Relaxed crystal structures

Ga (R-3m), no spin, relaxed in HSE06:
{"group": "R-3m", "cell": {"a": 7.021, "c": 18.646}, "sites": [["Ga", "18h", 0.1251, 0.8749, 0.8924], ["Ga", "18h", 0.2045, 0.7955, 0.0266]]}

Ga6O (R-3m), no spin, relaxed in HSE06:
{"group": "R-3m", "cell": {"a": 7.369, "c": 18.535}, "sites": [["Ga", "18h", 0.119, 0.881, 0.8893], ["Ga", "18h", 0.1867, 0.8133, 0.0266], ["O", "6c", 0, 0, 0.3725]]}

Ga6N (Immm), relaxed in HSE06:
{"group": "Immm", "cell": {"a": 7.572, "b": 6.144, "c": 11.52}, "sites": [["Ga", "8m", 0.2905, 0, 0.126], ["Ga", "8l", 0, 0.2186, 0.1894], ["Ga", "8n", 0.1942, 0.3081, 0], ["N", "4j", 0.5, 0, 0.2229]]}

GaN (P3m1), relaxed in HSE06:
{"group": "P3m1", "cell": {"a": 3.174, "c": 21.174}, "sites": [["Ga", "1a", 0, 0, 0], ["N", "1b", "1/3", "2/3", 0.0411], ["N", "1b", "1/3", "2/3", 0.1128], ["Ga", "1c", "2/3", "1/3", 0.1439], ["N", "1c", "2/3", "1/3", 0.2351], ["Ga", "1b", "1/3", "2/3", 0.267], ["N", "1b", "1/3", "2/3", 0.3579], ["Ga", "1a", 0, 0, 0.3899], ["N", "1a", 0, 0, 0.4808], ["Ga", "1b", "1/3", "2/3", 0.5127], ["N", "1b", "1/3", "2/3", 0.6036], ["Ga", "1a", 0, 0, 0.6355], ["N", "1a", 0, 0, 0.7264], ["Ga", "1b", "1/3", "2/3", 0.7582], ["N", "1b", "1/3", "2/3", 0.8492], ["Ga", "1a", 0, 0, 0.8822]]}

InGa7N8 (P3m1), relaxed in HSE06:
{"group": "P3m1", "cell": {"a": 3.208, "c": 21.446}, "sites": [["In", "1a", 0, 0, 0], ["N", "1b", "1/3", "2/3", 0.0514], ["N", "1b", "1/3", "2/3", 0.1212], ["Ga", "1c", "2/3", "1/3", 0.1507], ["N", "1c", "2/3", "1/3", 0.2414], ["Ga", "1b", "1/3", "2/3", 0.2717], ["N", "1b", "1/3", "2/3", 0.3621], ["Ga", "1a", 0, 0, 0.3924], ["N", "1a", 0, 0, 0.4828], ["Ga", "1b", "1/3", "2/3", 0.513], ["N", "1b", "1/3", "2/3", 0.6033], ["Ga", "1a", 0, 0, 0.6335], ["N", "1a", 0, 0, 0.7239], ["Ga", "1b", "1/3", "2/3", 0.7541], ["N", "1b", "1/3", "2/3", 0.8444], ["Ga", "1a", 0, 0, 0.8758]]}

InGa7N8 (P3m1), relaxed in HSE06:
{"group": "P3m1", "cell": {"a": 3.213, "c": 20.939}, "sites": [["In", "1b", "1/3", "2/3", 0], ["N", "1c", "2/3", "1/3", 0.0923], ["Ga", "1a", 0, 0, 0.1259], ["N", "1a", 0, 0, 0.2187], ["Ga", "1c", "2/3", "1/3", 0.249], ["N", "1c", "2/3", "1/3", 0.3418], ["Ga", "1a", 0, 0, 0.3723], ["N", "1a", 0, 0, 0.4651], ["Ga", "1c", "2/3", "1/3", 0.4955], ["N", "1c", "2/3", "1/3", 0.5883], ["Ga", "1a", 0, 0, 0.6188], ["N", "1a", 0, 0, 0.7116], ["Ga", "1c", "2/3", "1/3", 0.7421], ["N", "1c", "2/3", "1/3", 0.8349], ["Ga", "1a", 0, 0, 0.8652], ["N", "1a", 0, 0, 0.9572]]}

GaN (P42/mnm), relaxed in HSE06:
{"group": "P4_2/mnm", "cell": {"a": 5.468, "c": 3.183}, "sites": [["Ga", "4g", 0.3209, 0.6791, 0], ["N", "4f", 0.3172, 0.3172, 0]]}

GaN (Pm-3n), relaxed in HSE06:
{"group": "Pm-3n", "cell": {"a": 5.509}, "sites": [["Ga", "6c", 0.25, 0, 0.5], ["N", "6d", 0.25, 0.5, 0]]}

Ga4N3 (C2/m), relaxed in HSE06:
{"group": "C2/m", "cell": {"a": 5.292, "b": 9.185, "c": 7.147, "beta": 104.17}, "sites": [["Ga", "4g", 0, 0.3338, 0], ["Ga", "4i", 0.4269, 0, 0.3211], ["Ga", "8j", 0.4475, 0.3435, 0.321], ["N", "4i", 0.7038, 0, 0.184], ["N", "8j", 0.7423, 0.3206, 0.1907]]}

GaN (P3m1), relaxed in HSE06:
{"group": "P3m1", "cell": {"a": 3.166, "c": 10.784}, "sites": [["Ga", "1a", 0, 0, 0], ["N", "1b", "1/3", "2/3", 0.0781], ["N", "1b", "1/3", "2/3", 0.2182], ["Ga", "1c", "2/3", "1/3", 0.2827], ["N", "1c", "2/3", "1/3", 0.4594], ["Ga", "1b", "1/3", "2/3", 0.5253], ["N", "1b", "1/3", "2/3", 0.7016], ["Ga", "1a", 0, 0, 0.7698]]}
